Relaxed structures: Im-3m W(110) on Fm-3m HfC(100)

6 cells of W(110) on 4 of HfC(100), with [1-10] along [001]; the film is strained by +3.7% and −2.2% in the plane and −0.3% along its normal. The learned potential PET-MAD placed the film on the substrate, for up to three pairs of terminations. DFT then relaxed up to 6 Å on each side of the interface, with the rest of the substrate held and the rest of the film rigid, and the same atoms of each slab alone.

The interface (C20Hf20W36), relaxed in r2SCAN+rVV10:
76
Lattice="3.2753 3.2753 0 -6.5507 6.5507 0 0 0 35.84" pbc="T T F"
C -1.639 4.91 6.605
C 1.636 4.91 6.605
C -4.915 8.185 6.605
C -1.639 8.186 6.605
Hf -0.001 3.275 6.686
Hf 3.275 3.275 6.686
Hf -3.276 6.551 6.686
Hf -0.001 6.551 6.686
Hf -1.637 1.639 8.944
Hf 1.638 1.639 8.944
C -0.002 3.273 8.889
C 3.273 3.273 8.889
Hf -4.912 4.914 8.944
Hf -1.637 4.914 8.944
C -3.277 6.548 8.889
C -0.002 6.549 8.889
Hf 0 0 11.221
C -1.638 1.638 11.221
C 1.638 1.638 11.221
Hf -3.275 3.275 11.221
Hf 0 3.275 11.221
C -4.913 4.913 11.221
C -1.638 4.913 11.221
Hf -3.275 6.551 11.221
Hf -4.905 4.921 13.444
C -0.012 3.263 13.491
Hf -1.654 4.926 13.545
Hf 1.628 4.903 13.501
C -0.025 6.573 13.546
Hf -4.9 8.173 13.545
C -3.253 9.802 13.546
C -3.266 6.561 13.607
Hf -0.032 3.243 15.687
Hf 3.203 3.328 15.779
C 1.589 4.866 15.803
Hf 0.051 6.478 15.779
C 1.56 1.654 15.895
C -1.622 4.836 15.895
Hf -3.199 6.628 15.889
C -4.819 5.01 16.609
W 1.502 4.78 17.996
W 0.997 1.92 18.077
W -1.359 4.278 18.074
W -0.931 6.877 18.353
W -2.953 8.898 18.353
W -3.647 6.182 18.503
W -0.236 3.043 20.352
W 2.462 3.59 20.42
W 0.312 5.741 20.42
W -2.441 5.158 20.513
W -4.671 7.389 20.513
W -1.954 7.876 20.552
W 0.814 1.943 22.672
W -1.336 4.093 22.672
W 1.379 4.658 22.661
W -3.559 6.271 22.712
W -0.803 6.814 22.699
W -3.016 9.027 22.699
W -0.268 3.011 24.915
W 2.462 3.557 24.915
W -2.451 5.194 24.915
W 0.278 5.74 24.915
W -4.635 7.378 24.915
W -1.906 7.924 24.915
W 0.826 1.918 27.135
W -1.358 4.102 27.135
W 1.372 4.648 27.135
W -3.541 6.285 27.135
W -0.812 6.831 27.135
W -2.995 9.015 27.135
W -0.264 3.008 29.278
W 2.465 3.554 29.278
W -2.448 5.191 29.278
W 0.281 5.737 29.278
W -4.631 7.375 29.278
W -1.902 7.921 29.278

The strained slab of Im-3m W(110) alone (W36), relaxed in r2SCAN+rVV10:
36
Lattice="3.2753 3.2753 0 -6.5507 6.5507 0 0 0 24" pbc="T T F"
W 0.812 1.91 6.517
W -1.372 4.093 6.517
W 1.358 4.638 6.517
W -3.555 6.277 6.517
W -0.826 6.822 6.517
W -3.009 9.006 6.517
W -0.28 3.001 8.657
W 2.449 3.547 8.657
W -2.464 5.185 8.657
W 0.265 5.731 8.657
W -4.647 7.369 8.657
W -1.918 7.914 8.657
W 0.811 1.91 10.889
W -1.373 4.093 10.889
W 1.357 4.639 10.889
W -3.556 6.277 10.889
W -0.827 6.823 10.889
W -3.01 9.006 10.889
W -0.282 3.001 13.118
W 2.448 3.547 13.118
W -2.465 5.185 13.118
W 0.264 5.731 13.118
W -4.649 7.368 13.118
W -1.919 7.914 13.118
W 0.812 1.909 15.338
W -1.372 4.092 15.338
W 1.358 4.638 15.338
W -3.555 6.276 15.338
W -0.826 6.822 15.338
W -3.009 9.005 15.338
W -0.278 2.998 17.481
W 2.451 3.544 17.481
W -2.462 5.181 17.481
W 0.268 5.727 17.481
W -4.645 7.365 17.481
W -1.916 7.911 17.481
